Relaxed structures from a DFT study of Co substituting for Si at the coincidence interface of B20 CoSi(001) with N-terminated TiN(111)

They can include metastable forms and reference structures, such as a clean host or a free molecule. Learned potentials proposed many of the starting structures, and made any amorphous part.

A slab (Co73N60Si71Ti45, net moment 3.7 μB), relaxed in r2SCAN with the first 54 atoms held:
249
Lattice="8.7644 0 0 -4.3822 13.1466 0 0 0 33.54" pbc="T T F"
Ti 0.09 1.75 12.358
Ti 4.493 4.379 12.439
Ti 5.977 6.956 12.363
Ti 0.124 12.297 12.391
Ti 3.074 1.722 12.526
Ti 6.015 1.684 12.485
Ti -1.369 4.309 12.524
Ti 1.597 4.384 12.499
Ti 3.064 6.923 12.493
Ti 0.034 7.047 12.517
Ti 1.582 9.596 12.526
Ti 4.477 9.56 12.533
Ti -2.784 12.291 12.535
Ti -1.312 9.662 12.608
Ti 3.059 12.15 12.653
N 1.532 2.603 13.435
N 5.948 5.239 13.408
N 1.576 13.132 13.424
N 3.077 0.031 13.474
N 4.574 2.638 13.506
N 7.462 2.602 13.509
N 3.011 5.203 13.504
N 0.084 5.272 13.478
N 4.559 7.703 13.53
N 0.142 0.105 13.58
N -1.406 7.953 13.558
N 3.033 10.432 13.644
N 0.186 10.664 13.57
N 1.567 7.877 13.677
N -2.846 10.471 13.704
Co 2.188 0.262 15.104
Si 5.294 2.733 15.118
Si 1.304 2.799 15.143
Si 5.327 7.133 15.095
Co -2.133 9.058 15.113
Co 2.132 9.245 15.105
Si 0.887 11.247 15.142
Co 6.234 0.248 15.21
Si -0.209 4.94 15.222
Co 2.172 4.979 15.244
Co 6.237 5.01 15.233
Si 1.281 7.085 15.272
Si -3.098 11.272 15.275
Si 8.546 0.301 15.36
Co 7.627 2.656 15.5
Co 3.392 11.308 16.004
Si 4.17 0.264 16.083
Si 4.188 4.735 16.123
Si -0.113 9.065 16.114
Si 4.215 9.076 16.132
Co -0.956 6.961 16.166
Co 3.294 2.582 16.253
Co 3.347 6.999 16.317
Co -1.056 11.274 16.318
Co 5.962 7.058 5.589
N 5.962 5.334 6.421
N 0.119 0.018 6.527
N 3.045 0.022 6.525
N 5.965 0.018 6.522
N 1.582 2.657 6.5
N 4.507 2.669 6.496
N 7.42 2.669 6.493
N 0.115 5.306 6.525
N 3.046 5.305 6.523
N -1.347 7.919 6.462
N 1.582 7.926 6.534
N 4.508 7.919 6.466
N 0.119 10.536 6.54
N 3.046 10.533 6.547
N -2.802 10.535 6.558
Ti 5.963 3.607 7.236
Ti 1.579 0.94 7.28
Ti 4.509 0.946 7.274
Ti 7.422 0.948 7.274
Ti 0.124 3.567 7.272
Ti 3.041 3.567 7.276
Ti 1.58 6.217 7.311
Ti 0.109 8.819 7.308
Ti 3.055 8.821 7.321
Ti 1.583 11.449 7.313
Ti -1.331 11.462 7.315
Ti 4.493 11.462 7.332
Ti -1.296 6.175 7.383
Ti 4.457 6.172 7.382
Ti -2.805 8.88 7.394
N 0.119 1.75 8.802
N 3.044 1.75 8.805
N 5.964 1.742 8.802
N -1.347 4.385 8.78
N 1.582 4.368 8.81
N 4.505 4.393 8.783
N 0.119 7.014 8.823
N 3.035 7.011 8.822
N 5.969 7.014 8.829
N -1.339 9.631 8.842
N 4.505 9.63 8.843
N 0.121 12.246 8.828
N 3.048 12.246 8.83
N -2.802 12.255 8.845
N 1.577 9.628 8.854
Ti 3.028 0 9.939
Ti 1.579 2.631 9.92
Ti 4.506 2.634 9.936
Ti 7.418 2.661 9.885
Ti 3.034 5.265 9.945
Ti 5.961 5.293 9.945
Ti 1.609 13.138 9.946
Ti 0.122 5.277 9.986
Ti -1.338 7.914 9.982
Ti 1.584 7.891 10.009
Ti 4.488 7.894 10.008
Ti -2.806 10.498 10.028
Ti 0.125 10.517 9.972
Ti 3.054 10.492 10.019
Ti -4.267 13.118 9.987
N 0.105 3.503 11.142
N 5.97 3.492 11.139
N 1.592 0.863 11.185
N 4.506 0.898 11.162
N 7.426 0.867 11.151
N 3.038 3.494 11.168
N -1.323 6.14 11.168
N 1.559 6.132 11.206
N 4.485 6.106 11.17
N -2.797 8.781 11.23
N 0.112 8.781 11.246
N -1.35 11.396 11.215
N 1.608 11.381 11.205
N 3.033 8.73 11.258
N 4.498 11.372 11.271
Co 1.007 1.595 17.075
Co 5.558 1.698 17.279
Si 6.507 3.892 17.303
Si 1.959 3.913 17.409
Co 1.143 6.013 17.409
Si -2.33 8.253 17.445
Co -3.235 10.38 17.393
Co 1.186 10.422 17.412
Si 2.046 12.642 17.381
Si -2.401 12.692 17.404
Co 5.551 6.048 17.461
Si 2.024 8.308 17.489
Si 7.748 1.697 18.059
Si -0.957 6.026 18.233
Si 3.408 1.668 18.256
Co 4.329 3.821 18.328
Si 3.412 6.058 18.331
Si -0.956 10.438 18.34
Si 3.386 10.484 18.254
Co -0.092 12.608 18.332
Co 4.274 12.585 18.306
Co -0.116 3.783 18.354
Co -0.087 8.189 18.352
Co 4.3 8.219 18.368
Co 6.48 0.383 19.541
Co 2.058 0.377 19.564
Si 1.199 2.481 19.61
Si 5.618 2.485 19.593
Co 2.075 4.724 19.587
Co 6.48 4.725 19.559
Co -2.299 9.123 19.61
Co 2.082 9.14 19.621
Si -3.174 11.277 19.644
Si 1.219 11.288 19.646
Si 1.215 6.871 19.666
Si 5.611 6.88 19.669
Si 4.223 0.326 20.448
Si 8.596 0.331 20.428
Co 3.342 2.547 20.479
Co 7.722 2.565 20.494
Si -0.153 4.688 20.469
Si 4.228 4.681 20.467
Co -1.024 6.919 20.527
Co 3.351 6.926 20.529
Si -0.157 9.07 20.482
Si 4.22 9.085 20.483
Co -1.027 11.326 20.519
Co 3.351 11.328 20.507
Co 1.153 1.638 21.778
Co 5.549 1.636 21.765
Si 2.028 3.865 21.836
Si 6.423 3.87 21.848
Co 1.156 6.006 21.808
Co 5.548 6.003 21.787
Si -2.348 8.252 21.848
Si 2.037 8.254 21.849
Co -3.222 10.404 21.787
Co 1.157 10.403 21.791
Si -2.356 12.649 21.825
Si 2.038 12.654 21.821
Si 3.403 1.688 22.635
Si 7.789 1.692 22.642
Si 3.406 10.454 22.648
Co -0.103 3.836 22.733
Co 4.275 3.82 22.701
Si -0.975 6.067 22.678
Si 3.413 6.062 22.659
Co -0.102 8.212 22.714
Co 4.277 8.21 22.71
Si -0.984 10.455 22.651
Co -0.108 12.6 22.692
Co 4.274 12.601 22.692
Co 2.088 0.381 23.968
Co 6.479 0.376 23.968
Si 5.585 2.511 24.047
Co 2.097 4.757 23.97
Co 6.474 4.753 23.988
Co -2.296 9.138 23.982
Co 2.091 9.143 23.977
Si -3.183 11.281 24.042
Si 1.204 11.286 24.044
Si 1.2 2.522 24.056
Si 1.2 6.89 24.07
Si 5.589 6.882 24.07
Si 4.211 0.309 24.848
Si -0.161 9.092 24.838
Si 8.602 0.304 24.858
Co 3.333 2.538 24.871
Co 7.724 2.533 24.877
Si 4.224 4.695 24.867
Co -1.041 6.936 24.911
Co 3.352 6.92 24.862
Si 4.22 9.073 24.867
Co -1.047 11.308 24.861
Co 3.336 11.303 24.863
Si -0.22 4.745 24.959
Co 5.568 1.583 26.137
Co 1.242 6.001 26.131
Co -3.186 10.385 26.147
Co 1.199 10.371 26.145
Co 1.188 1.605 26.151
Co 5.574 5.954 26.187
Si 6.421 3.782 26.381
Si 2.062 3.863 26.397
Si -2.333 8.241 26.353
Si 2.082 8.214 26.41
Si -2.309 12.608 26.421
Si 2.075 12.597 26.417
Co -0.123 8.158 26.938
Si 3.428 1.599 27.029
Si 7.794 1.568 27.041
Co -0.137 3.739 27.029
Co 4.247 3.769 26.987
Si 3.43 5.983 27.043
Co 4.262 8.166 26.996
Si -0.946 10.393 27.024
Si 3.437 10.376 27.032
Co 4.263 12.54 26.979
Co -0.119 12.551 26.97

A slab (Co73N60Si71Ti45, net moment 5.9 μB), relaxed in r2SCAN with the first 54 atoms held:
249
Lattice="8.7644 0 0 -4.3822 13.1466 0 0 0 33.54" pbc="T T F"
Ti 0.09 1.75 12.358
Ti 4.493 4.379 12.439
Ti 5.977 6.956 12.363
Ti 0.124 12.297 12.391
Ti 3.074 1.722 12.526
Ti 6.015 1.684 12.485
Ti -1.369 4.309 12.524
Ti 1.597 4.384 12.499
Ti 3.064 6.923 12.493
Ti 0.034 7.047 12.517
Ti 1.582 9.596 12.526
Ti 4.477 9.56 12.533
Ti -2.784 12.291 12.535
Ti -1.312 9.662 12.608
Ti 3.059 12.15 12.653
N 1.532 2.603 13.435
N 5.948 5.239 13.408
N 1.576 13.132 13.424
N 3.077 0.031 13.474
N 4.574 2.638 13.506
N 7.462 2.602 13.509
N 3.011 5.203 13.504
N 0.084 5.272 13.478
N 4.559 7.703 13.53
N 0.142 0.105 13.58
N -1.406 7.953 13.558
N 3.033 10.432 13.644
N 0.186 10.664 13.57
N 1.567 7.877 13.677
N -2.846 10.471 13.704
Co 2.188 0.262 15.104
Si 5.294 2.733 15.118
Si 1.304 2.799 15.143
Si 5.327 7.133 15.095
Co -2.133 9.058 15.113
Co 2.132 9.245 15.105
Si 0.887 11.247 15.142
Co 6.234 0.248 15.21
Si -0.209 4.94 15.222
Co 2.172 4.979 15.244
Co 6.237 5.01 15.233
Si 1.281 7.085 15.272
Si -3.098 11.272 15.275
Si 8.546 0.301 15.36
Co 7.627 2.656 15.5
Co 3.392 11.308 16.004
Si 4.17 0.264 16.083
Si 4.188 4.735 16.123
Si -0.113 9.065 16.114
Si 4.215 9.076 16.132
Co -0.956 6.961 16.166
Co 3.294 2.582 16.253
Co 3.347 6.999 16.317
Co -1.056 11.274 16.318
N 0.122 0.022 6.53
N 3.042 0.027 6.528
N 5.965 0.026 6.524
N 1.582 2.662 6.504
N 4.502 2.662 6.503
N 7.426 2.662 6.5
N 0.123 5.305 6.514
N 3.039 5.304 6.512
N 5.963 5.306 6.503
N -1.339 7.935 6.53
N 1.583 7.931 6.539
N 4.499 7.935 6.535
N 0.122 10.55 6.544
N -2.802 10.55 6.549
N 3.043 10.547 6.551
Ti 1.579 0.947 7.275
Ti 4.505 0.944 7.271
Ti 7.428 0.947 7.271
Ti 0.122 3.582 7.259
Ti 3.043 3.583 7.263
Ti 5.963 3.583 7.252
Ti -1.34 6.213 7.279
Ti 1.581 6.211 7.294
Ti 4.503 6.209 7.279
Ti -2.804 8.83 7.311
Ti 0.123 8.831 7.309
Ti 3.042 8.832 7.322
Ti -1.34 11.456 7.305
Ti 1.583 11.459 7.308
Ti 4.502 11.455 7.323
N 0.121 1.745 8.816
N 3.042 1.745 8.82
N 5.964 1.741 8.814
N -1.342 4.372 8.8
N 1.583 4.371 8.812
N 4.5 4.38 8.802
N 0.119 7.015 8.837
N 3.034 7.012 8.837
N 5.969 7.017 8.82
N 0.123 12.252 8.841
N 3.047 12.252 8.844
N -1.337 9.64 8.858
N 1.577 9.633 8.869
N 4.504 9.64 8.857
N -2.802 12.255 8.854
Ti 3.027 0 9.935
Ti 1.578 2.637 9.912
Ti 4.504 2.636 9.935
Ti 7.42 2.666 9.882
Ti 3.038 5.276 9.927
Ti 5.96 5.294 9.919
Ti 1.61 13.141 9.946
Ti 0.119 5.291 9.973
Ti -1.337 7.917 9.954
Ti 1.584 7.896 10.007
Ti 4.485 7.902 9.986
Ti -2.807 10.496 10.019
Ti 0.127 10.521 9.97
Ti 3.053 10.497 10.022
Ti -4.267 13.12 9.984
N 0.106 3.503 11.142
N 5.969 3.494 11.139
N 1.592 0.863 11.187
N 4.505 0.898 11.166
N 7.428 0.865 11.156
N 3.038 3.496 11.169
N -1.326 6.144 11.161
N 1.559 6.131 11.203
N 4.488 6.108 11.163
N -2.799 8.778 11.223
N 0.11 8.78 11.246
N -1.351 11.396 11.216
N 1.608 11.383 11.21
N 3.036 8.729 11.258
N 4.5 11.371 11.272
Co 1.008 1.594 17.074
Co 5.559 1.702 17.279
Si 6.509 3.894 17.304
Si 1.958 3.913 17.404
Co 1.142 6.013 17.413
Si -2.332 8.252 17.447
Co -3.237 10.38 17.394
Co 1.187 10.421 17.413
Si 2.045 12.642 17.38
Si -2.401 12.691 17.404
Co 5.549 6.045 17.464
Si 2.025 8.309 17.492
Si 7.75 1.697 18.056
Si -0.958 6.028 18.236
Si 3.408 1.663 18.253
Co 4.322 3.82 18.337
Si 3.414 6.065 18.333
Si -0.956 10.438 18.34
Si 3.384 10.482 18.257
Co -0.089 12.606 18.33
Co 4.275 12.583 18.306
Co -0.112 3.782 18.354
Co -0.088 8.193 18.351
Co 4.297 8.217 18.375
Co 6.485 0.381 19.538
Co 2.064 0.375 19.564
Si 1.202 2.476 19.607
Si 5.623 2.484 19.592
Co 2.096 4.723 19.583
Co 6.476 4.725 19.559
Co -2.303 9.125 19.607
Co 2.084 9.135 19.63
Si -3.172 11.277 19.644
Si 1.222 11.285 19.646
Si 1.218 6.879 19.657
Si 5.607 6.879 19.681
Si 4.231 0.323 20.448
Si 8.601 0.329 20.429
Co 3.35 2.546 20.476
Co 7.724 2.558 20.489
Si -0.164 4.679 20.46
Si 4.234 4.684 20.482
Co -1.028 6.915 20.527
Co 3.345 6.932 20.547
Si -0.163 9.077 20.485
Si 4.215 9.085 20.494
Co -1.025 11.332 20.518
Co 3.354 11.331 20.504
Co 1.166 5.965 21.745
Co 1.168 1.63 21.774
Co 5.559 1.634 21.762
Si 2.051 3.848 21.842
Si 6.436 3.874 21.847
Co 5.539 5.999 21.812
Si -2.351 8.26 21.848
Co -3.222 10.409 21.788
Co 1.162 10.412 21.787
Si -2.347 12.646 21.831
Si 2.045 12.653 21.825
Si 2.013 8.223 21.919
Si 3.42 1.68 22.639
Si 7.8 1.686 22.64
Si 3.415 10.466 22.645
Co -0.082 3.821 22.716
Co 4.291 3.815 22.712
Si -0.92 6.084 22.7
Si 3.37 6.081 22.701
Co 4.282 8.212 22.725
Co -0.161 8.259 22.67
Si -0.983 10.457 22.654
Co -0.099 12.596 22.694
Co 4.284 12.602 22.698
Co 2.109 0.37 23.976
Co 6.49 0.373 23.975
Si 5.607 2.502 24.047
Co 2.125 4.696 24.008
Co 6.495 4.751 23.982
Co 1.187 6.901 24.049
Co -2.287 9.144 23.997
Co 2.13 9.206 23.984
Si 1.217 2.496 24.058
Si 5.589 6.884 24.063
Si -3.169 11.281 24.055
Si 1.209 11.293 24.054
Si 4.234 0.302 24.864
Si 8.614 0.313 24.863
Co 3.361 2.524 24.877
Co 7.74 2.545 24.866
Si -0.121 4.737 24.867
Si 4.253 4.667 24.884
Co -1.101 6.914 24.924
Co 3.402 6.874 24.917
Si -0.125 9.021 24.852
Si 4.231 9.076 24.878
Co -1.031 11.298 24.878
Co 3.351 11.317 24.88
Co 5.602 1.595 26.147
Co 1.205 10.373 26.149
Co 1.221 1.591 26.156
Co 1.249 5.961 26.238
Co 5.602 5.966 26.185
Co -3.18 10.374 26.16
Si 2.039 8.203 26.279
Si 6.487 3.825 26.429
Si -2.325 8.232 26.415
Si -2.296 12.597 26.422
Si 2.086 12.606 26.425
Si 2.105 3.804 26.454
Si 3.462 1.593 27.041
Si 7.84 1.605 27.032
Co -0.092 3.766 26.984
Co 4.299 3.754 27.008
Co -0.127 8.151 27.005
Co 4.241 8.164 27.003
Si -0.935 10.361 27.028
Si 3.436 10.378 27.038
Co -0.108 12.537 26.993
Co 4.273 12.547 26.992
Si -0.927 5.955 27.072
Si 3.485 5.953 27.079

A slab (Co73N60Si71Ti45, net moment 7.3 μB), relaxed in r2SCAN with the first 54 atoms held:
249
Lattice="8.7644 0 0 -4.3822 13.1466 0 0 0 33.54" pbc="T T F"
Ti 0.09 1.75 12.358
Ti 4.493 4.379 12.439
Ti 5.977 6.956 12.363
Ti 0.124 12.297 12.391
Ti 3.074 1.722 12.526
Ti 6.015 1.684 12.485
Ti -1.369 4.309 12.524
Ti 1.597 4.384 12.499
Ti 3.064 6.923 12.493
Ti 0.034 7.047 12.517
Ti 1.582 9.596 12.526
Ti 4.477 9.56 12.533
Ti -2.784 12.291 12.535
Ti -1.312 9.662 12.608
Ti 3.059 12.15 12.653
N 1.532 2.603 13.435
N 5.948 5.239 13.408
N 1.576 13.132 13.424
N 3.077 0.031 13.474
N 4.574 2.638 13.506
N 7.462 2.602 13.509
N 3.011 5.203 13.504
N 0.084 5.272 13.478
N 4.559 7.703 13.53
N 0.142 0.105 13.58
N -1.406 7.953 13.558
N 3.033 10.432 13.644
N 0.186 10.664 13.57
N 1.567 7.877 13.677
N -2.846 10.471 13.704
Co 2.188 0.262 15.104
Si 5.294 2.733 15.118
Si 1.304 2.799 15.143
Si 5.327 7.133 15.095
Co -2.133 9.058 15.113
Co 2.132 9.245 15.105
Si 0.887 11.247 15.142
Co 6.234 0.248 15.21
Si -0.209 4.94 15.222
Co 2.172 4.979 15.244
Co 6.237 5.01 15.233
Si 1.281 7.085 15.272
Si -3.098 11.272 15.275
Si 8.546 0.301 15.36
Co 7.627 2.656 15.5
Co 3.392 11.308 16.004
Si 4.17 0.264 16.083
Si 4.188 4.735 16.123
Si -0.113 9.065 16.114
Si 4.215 9.076 16.132
Co -0.956 6.961 16.166
Co 3.294 2.582 16.253
Co 3.347 6.999 16.317
Co -1.056 11.274 16.318
N 0.122 0.021 6.53
N 3.042 0.026 6.528
N 5.965 0.025 6.524
N 1.582 2.661 6.504
N 4.502 2.661 6.503
N 7.426 2.661 6.5
N 0.123 5.304 6.514
N 3.039 5.304 6.512
N 5.963 5.305 6.503
N -1.339 7.934 6.53
N 1.583 7.93 6.539
N 4.499 7.934 6.536
N -2.802 10.549 6.549
N 0.122 10.549 6.544
N 3.043 10.546 6.551
Ti 1.579 0.946 7.275
Ti 4.505 0.944 7.271
Ti 7.428 0.946 7.271
Ti 0.122 3.581 7.26
Ti 3.042 3.583 7.263
Ti 5.963 3.582 7.252
Ti -1.34 6.212 7.279
Ti 1.581 6.21 7.294
Ti 4.503 6.208 7.279
Ti -2.804 8.829 7.311
Ti 0.123 8.83 7.309
Ti 3.042 8.832 7.322
Ti -1.34 11.456 7.306
Ti 1.583 11.459 7.309
Ti 4.502 11.454 7.323
N 0.121 1.744 8.816
N 3.042 1.745 8.82
N 5.964 1.741 8.814
N -1.342 4.372 8.8
N 1.583 4.37 8.813
N 4.5 4.38 8.802
N 0.119 7.014 8.837
N 3.034 7.011 8.837
N 5.969 7.016 8.82
N 0.123 12.251 8.841
N 3.046 12.251 8.844
N -1.337 9.64 8.858
N 1.577 9.632 8.869
N 4.504 9.639 8.857
N -2.802 12.255 8.854
Ti 3.028 -0.001 9.935
Ti 1.578 2.637 9.912
Ti 4.504 2.636 9.935
Ti 7.42 2.666 9.882
Ti 3.039 5.276 9.928
Ti 5.96 5.293 9.919
Ti 1.61 13.14 9.945
Ti 0.119 5.291 9.973
Ti -1.337 7.916 9.954
Ti 1.584 7.895 10.007
Ti 4.485 7.901 9.986
Ti -2.807 10.496 10.019
Ti 0.127 10.52 9.97
Ti 3.053 10.496 10.022
Ti -4.267 13.12 9.984
N 0.106 3.503 11.142
N 5.969 3.494 11.139
N 1.592 0.863 11.187
N 4.505 0.898 11.166
N 7.428 0.864 11.156
N 3.038 3.496 11.169
N -1.325 6.144 11.161
N 1.559 6.131 11.203
N 4.488 6.108 11.163
N -2.799 8.778 11.223
N 0.11 8.78 11.246
N -1.351 11.396 11.216
N 1.608 11.383 11.21
N 3.036 8.729 11.258
N 4.5 11.371 11.272
Co 1.01 1.595 17.073
Co 5.556 1.696 17.282
Si 6.505 3.889 17.302
Si 1.959 3.912 17.407
Co 1.143 6.012 17.409
Si -2.329 8.254 17.447
Co -3.233 10.379 17.393
Co 1.186 10.423 17.412
Si 2.045 12.641 17.381
Si -2.402 12.69 17.406
Co 5.55 6.047 17.461
Si 2.024 8.31 17.489
Si 7.749 1.691 18.053
Si -0.958 6.025 18.232
Si 3.404 1.663 18.255
Co 4.322 3.819 18.326
Si 3.413 6.059 18.331
Si -0.957 10.437 18.341
Si 3.387 10.485 18.255
Co -0.09 12.606 18.336
Co 4.275 12.585 18.306
Co -0.115 3.777 18.355
Co -0.089 8.19 18.352
Co 4.301 8.219 18.367
Co 6.479 0.383 19.542
Co 2.06 0.373 19.571
Si 1.201 2.475 19.606
Si 5.613 2.482 19.591
Co 2.075 4.725 19.584
Co 6.479 4.715 19.552
Co -2.301 9.124 19.616
Co 2.086 9.14 19.622
Si -3.174 11.275 19.648
Si 1.217 6.877 19.662
Si 5.61 6.878 19.667
Si 1.219 11.284 19.651
Si 8.597 0.321 20.432
Si 4.222 0.319 20.455
Co 3.343 2.543 20.481
Co 7.717 2.557 20.492
Si -0.157 4.688 20.46
Si 4.229 4.68 20.463
Co -1.025 6.919 20.515
Co 3.354 6.927 20.529
Si -0.156 9.072 20.486
Si 4.222 9.087 20.484
Co -1.031 11.321 20.526
Co 3.357 11.328 20.516
Co 1.145 1.632 21.773
Co 5.556 1.627 21.766
Si 2.03 3.862 21.831
Si 6.415 3.864 21.839
Co 1.158 6.006 21.793
Co 5.543 6.003 21.789
Si -2.345 8.254 21.846
Si 2.037 8.259 21.847
Co -3.226 10.403 21.803
Co 1.165 10.406 21.791
Si -2.356 12.643 21.833
Si 2.041 12.646 21.839
Si 3.41 1.687 22.637
Si 7.787 1.675 22.653
Co -0.114 3.823 22.7
Co 4.271 3.82 22.695
Si -0.98 6.058 22.652
Si 3.407 6.059 22.654
Co -0.107 8.199 22.705
Co 4.277 8.211 22.711
Si -0.97 10.448 22.66
Si 3.405 10.454 22.665
Co -0.101 12.608 22.702
Co 4.279 12.585 22.713
Co 2.08 0.396 23.951
Co 6.48 0.368 23.997
Si 1.191 2.522 24.041
Si 5.58 2.502 24.049
Co 2.086 4.753 23.975
Co 6.468 4.75 23.976
Si 1.202 6.891 24.05
Co -2.29 9.128 23.976
Co 2.099 9.13 23.985
Si 1.209 11.271 24.047
Si 5.584 6.892 24.053
Si -3.168 11.298 24.114
Co -0.997 11.276 24.847
Si 4.172 0.306 24.884
Si 8.63 0.297 24.889
Co 7.711 2.534 24.877
Co 3.326 2.551 24.865
Si -0.174 4.689 24.864
Si 4.215 4.688 24.857
Co -1.05 6.92 24.872
Co 3.334 6.912 24.87
Si -0.152 9.065 24.855
Si 4.217 9.066 24.868
Co 3.332 11.303 24.894
Co 1.185 5.994 26.146
Co 5.57 5.978 26.148
Co 5.561 1.599 26.152
Co 1.176 1.655 26.165
Co -3.221 10.325 26.17
Co 1.19 10.364 26.159
Co -2.263 12.647 26.342
Si 6.443 3.837 26.419
Si 2.067 3.87 26.428
Si -2.327 8.198 26.426
Si 2.057 8.218 26.416
Si 2.073 12.604 26.414
Si 3.402 1.613 27.036
Co -0.135 3.805 26.99
Co 4.252 3.781 26.987
Si -0.958 5.996 27.037
Si 3.425 5.983 27.034
Co 4.242 8.142 26.992
Co -0.14 8.169 26.991
Si -1 10.364 26.991
Co -0.094 12.523 27.036
Co 4.256 12.541 27.019
Si 7.795 1.637 27.06
Si 3.406 10.34 27.055
